Relaxed crystal structures

KNO2 (P21/c), relaxed in r2SCAN:
{"group": "P2_1/c", "cell": {"a": 4.382, "b": 9.73, "c": 6.914, "beta": 107.37}, "sites": [["K", "4e", 0.0843, 0.1383, 0.2845], ["N", "4e", 0.4274, 0.5911, 0.6805], ["O", "4e", 0.2966, 0.0888, 0.6955], ["O", "4e", 0.3464, 0.7031, 0.5892]]}

KNaO (P-43m), relaxed in r2SCAN:
{"group": "P-43m", "cell": {"a": 5.953}, "sites": [["K", "1a", 0, 0, 0], ["K", "3d", 0.5, 0, 0], ["Na", "1b", 0.5, 0.5, 0.5], ["Na", "3c", 0, 0.5, 0.5], ["O", "4e", 0.2659, 0.2659, 0.2659]]}

Rb3K5O4 (P-43m), relaxed in r2SCAN:
{"group": "P-43m", "cell": {"a": 6.516}, "sites": [["K", "1a", 0, 0, 0], ["K", "3d", 0.5, 0, 0], ["K", "1b", 0.5, 0.5, 0.5], ["Rb", "3c", 0, 0.5, 0.5], ["O", "4e", 0.2464, 0.2464, 0.2464]]}

K2BaO2 (I-42d), relaxed in r2SCAN:
{"group": "I-42d", "cell": {"a": 6.712, "c": 10.838}, "sites": [["K", "8c", 0, 0, 0.3221], ["Ba", "4a", 0, 0, 0], ["O", "8d", 0.1971, 0.25, 0.125]]}

KAlO2 (P212121), relaxed in r2SCAN:
{"group": "P2_12_12_1", "cell": {"a": 5.444, "b": 5.452, "c": 7.702}, "sites": [["K", "4a", 0.0204, 0.2227, 0.1284], ["Al", "4a", 0.0238, 0.2634, 0.6254], ["O", "4a", 0.0883, 0.0359, 0.7801], ["O", "4a", 0.199, 0.6587, 0.0217]]}

KAlO2 (Pna21), relaxed in r2SCAN:
{"group": "Pna2_1", "cell": {"a": 5.503, "b": 7.714, "c": 5.475}, "sites": [["K", "4a", 0.4686, 0.1227, 0.5], ["Al", "4a", 0.038, 0.1251, 0.014], ["O", "4a", 0.011, 0.0509, 0.3168], ["O", "4a", 0.335, 0.2025, 0.9667]]}

KAlO2 (P41212), relaxed in r2SCAN:
{"group": "P4_12_12", "cell": {"a": 5.504, "c": 7.72}, "sites": [["K", "4a", 0.727, 0.727, 0], ["Al", "4a", 0.288, 0.288, 0], ["O", "8b", 0.244, 0.0878, 0.1739]]}
